Relaxed point defects in CrN (Fm-3m)

Each is one defect in a periodic cell, named by the atoms that it adds and removes. Nearby atoms may have rearranged, and its site needn't be the most stable one. Unless it was free, the lattice is the bulk crystal's, which may come from another functional.

One Cr vacancy (Cr47N48, net moment 3 μB), relaxed in r2SCAN:
95
Lattice="-4.0741 -4.0741 -8.2761 10.3923 -2.2441 0 20.7846 -4.4881 16.5521" pbc="T T T"
Cr -2.001 -4.054 -6.256
N 0.114 -4.096 -6.207
N 6.363 -6.273 -6.111
N 8.353 -6.395 -4.137
Cr 10.404 -6.434 -4.135
Cr 4.163 -4.27 -4.139
N 6.242 -4.283 -4.137
Cr 8.302 -4.335 -4.13
N 2.1 -4.219 -4.138
N 10.508 -6.35 -2.069
Cr 8.448 -6.294 -2.065
N 4.255 -4.162 -2.068
Cr 6.342 -4.189 -2.065
N 8.402 -4.234 -2.067
Cr 2.191 -4.113 -2.066
N 2.137 -2.049 -2.066
N 6.367 -6.27 -2.045
Cr 0.091 -1.969 -2.015
Cr 14.535 -6.502 0
N 8.346 -6.411 0
Cr 10.41 -6.439 0
N 12.477 -6.433 0
N 10.36 -4.454 0
N 6.226 -4.291 0
Cr 8.345 -4.291 0
Cr 12.4 -4.339 0
N 8.183 -2.276 0
N 4.087 -2.182 0
Cr 6.197 -2.227 0
N 16.759 -8.514 2.045
Cr 10.483 -4.213 2.015
Cr 8.423 -2.153 2.015
N 10.508 -6.35 2.069
Cr 12.583 -6.357 2.066
N 14.647 -6.406 2.068
Cr 8.448 -6.294 2.065
N 12.529 -4.293 2.066
Cr 6.342 -4.189 2.065
N 8.402 -4.234 2.067
Cr 4.228 -2.077 2.061
N 6.286 -2.129 2.069
Cr 20.796 -8.678 4.135
N 18.745 -8.639 4.137
Cr 18.694 -6.579 4.13
N 12.492 -6.463 4.138
Cr 14.555 -6.514 4.139
N 16.634 -6.527 4.137
Cr 16.594 -4.477 4.135
N 10.383 -4.36 4.136
Cr 12.44 -4.399 4.137
N 14.525 -4.43 4.138
N 8.276 -2.253 4.136
Cr 10.331 -2.305 4.141
N 16.755 -8.517 6.111
N 20.899 -8.584 6.207
N 18.79 -6.483 6.216
Cr 12.598 -6.371 6.211
N 14.661 -6.425 6.21
N 16.689 -4.374 6.207
Cr 10.482 -4.256 6.21
N 12.548 -4.308 6.208
Cr 14.634 -4.335 6.215
Cr 8.38 -2.154 6.21
Cr 18.784 -8.543 6.256
Cr 16.73 -6.489 6.256
Cr 25.007 -8.799 8.276
Cr 20.816 -8.693 8.276
N 22.914 -8.721 8.276
N 18.826 -8.647 8.276
Cr 22.845 -6.664 8.276
Cr 18.659 -6.614 8.276
N 20.779 -6.611 8.276
N 16.626 -6.447 8.276
N 14.529 -4.475 8.276
Cr 16.58 -4.457 8.276
N 18.661 -4.493 8.276
Cr 20.726 -4.547 8.276
N 25.053 -8.669 10.342
Cr 22.99 -8.615 10.342
N 22.94 -6.552 10.344
Cr 16.73 -6.489 10.296
N 18.79 -6.483 10.336
Cr 20.875 -6.5 10.342
N 16.689 -4.374 10.345
Cr 18.772 -4.398 10.342
Cr 14.634 -4.335 10.337
N 24.917 -6.674 12.414
Cr 26.987 -6.721 12.417
N 20.775 -6.604 12.416
Cr 22.832 -6.644 12.415
N 18.669 -4.497 12.416
Cr 20.724 -4.549 12.411
Cr 25.012 -6.565 14.491
N 27.071 -6.617 14.483
Cr 18.815 -4.397 14.537

One N vacancy (Cr48N47, net moment 0.2 μB), relaxed in r2SCAN:
95
Lattice="-4.0741 -4.0741 -8.2761 10.3923 -2.2441 0 20.7846 -4.4881 16.5521" pbc="T T T"
N 6.382 -6.254 -6.207
Cr -1.966 -4.068 -6.207
N 0.112 -4.096 -6.207
N 8.342 -6.388 -4.145
Cr 10.4 -6.442 -4.14
Cr 4.156 -4.268 -4.139
N 6.248 -4.294 -4.145
Cr 8.321 -4.315 -4.129
N 2.093 -4.228 -4.14
N 6.367 -6.27 -2.07
Cr 8.445 -6.298 -2.073
N 10.51 -6.337 -2.071
N 4.261 -4.164 -2.07
Cr 6.338 -4.191 -2.073
N 8.402 -4.234 -2.081
Cr 2.196 -4.122 -2.069
N 2.155 -2.057 -2.068
Cr 0.093 -2.015 -2.068
N 12.482 -6.469 0.002
Cr 14.548 -6.514 -0.003
N 8.337 -6.404 0
Cr 10.404 -6.444 -0.003
N 10.378 -4.362 -0.003
Cr 12.442 -4.406 0.001
N 6.232 -4.299 0
Cr 8.298 -4.338 -0.001
N 8.274 -2.258 -0.003
Cr 10.34 -2.297 -0.002
N 4.129 -2.196 0.002
Cr 6.193 -2.233 -0.003
N 16.734 -8.538 2.069
Cr 12.585 -6.368 2.069
N 14.642 -6.434 2.069
Cr 8.446 -6.298 2.069
N 10.5 -6.332 2.069
Cr 10.48 -4.259 2.069
N 12.552 -4.282 2.069
Cr 6.339 -4.191 2.069
N 8.401 -4.235 2.069
Cr 8.377 -2.156 2.069
Cr 4.237 -2.073 2.069
N 6.304 -2.136 2.069
Cr 20.796 -8.688 4.141
N 18.73 -8.648 4.138
Cr 18.69 -6.582 4.139
N 12.482 -6.469 4.136
Cr 14.548 -6.514 4.141
N 16.625 -6.543 4.138
Cr 16.585 -4.477 4.141
N 10.378 -4.362 4.141
Cr 12.442 -4.406 4.137
N 14.521 -4.441 4.136
N 8.274 -2.258 4.141
Cr 10.34 -2.297 4.14
N 20.902 -8.581 6.209
N 16.759 -8.514 6.208
Cr 18.838 -8.542 6.211
N 18.795 -6.478 6.219
Cr 12.589 -6.366 6.207
N 14.654 -6.408 6.208
Cr 16.73 -6.435 6.211
N 16.692 -4.37 6.209
Cr 10.485 -4.259 6.206
N 12.547 -4.301 6.206
Cr 14.628 -4.327 6.207
Cr 8.377 -2.151 6.206
Cr 24.941 -8.757 8.277
Cr 20.792 -8.686 8.278
N 22.878 -8.716 8.278
N 18.735 -8.632 8.283
Cr 22.833 -6.651 8.273
Cr 18.713 -6.559 8.267
N 20.756 -6.61 8.295
N 16.641 -6.538 8.283
Cr 16.586 -4.481 8.278
N 18.663 -4.517 8.295
Cr 20.731 -4.542 8.272
N 14.514 -4.434 8.278
Cr 22.979 -8.613 10.345
N 25.065 -8.647 10.345
N 22.912 -6.557 10.345
Cr 16.717 -6.454 10.345
Cr 20.912 -6.497 10.345
N 16.689 -4.377 10.345
Cr 18.776 -4.361 10.345
Cr 14.637 -4.325 10.345
Cr 22.833 -6.651 12.417
N 24.906 -6.678 12.412
Cr 26.979 -6.725 12.412
N 20.756 -6.61 12.395
N 18.663 -4.517 12.395
Cr 20.731 -4.542 12.418
Cr 25.02 -6.571 14.483
N 27.084 -6.615 14.481
Cr 18.769 -4.396 14.484
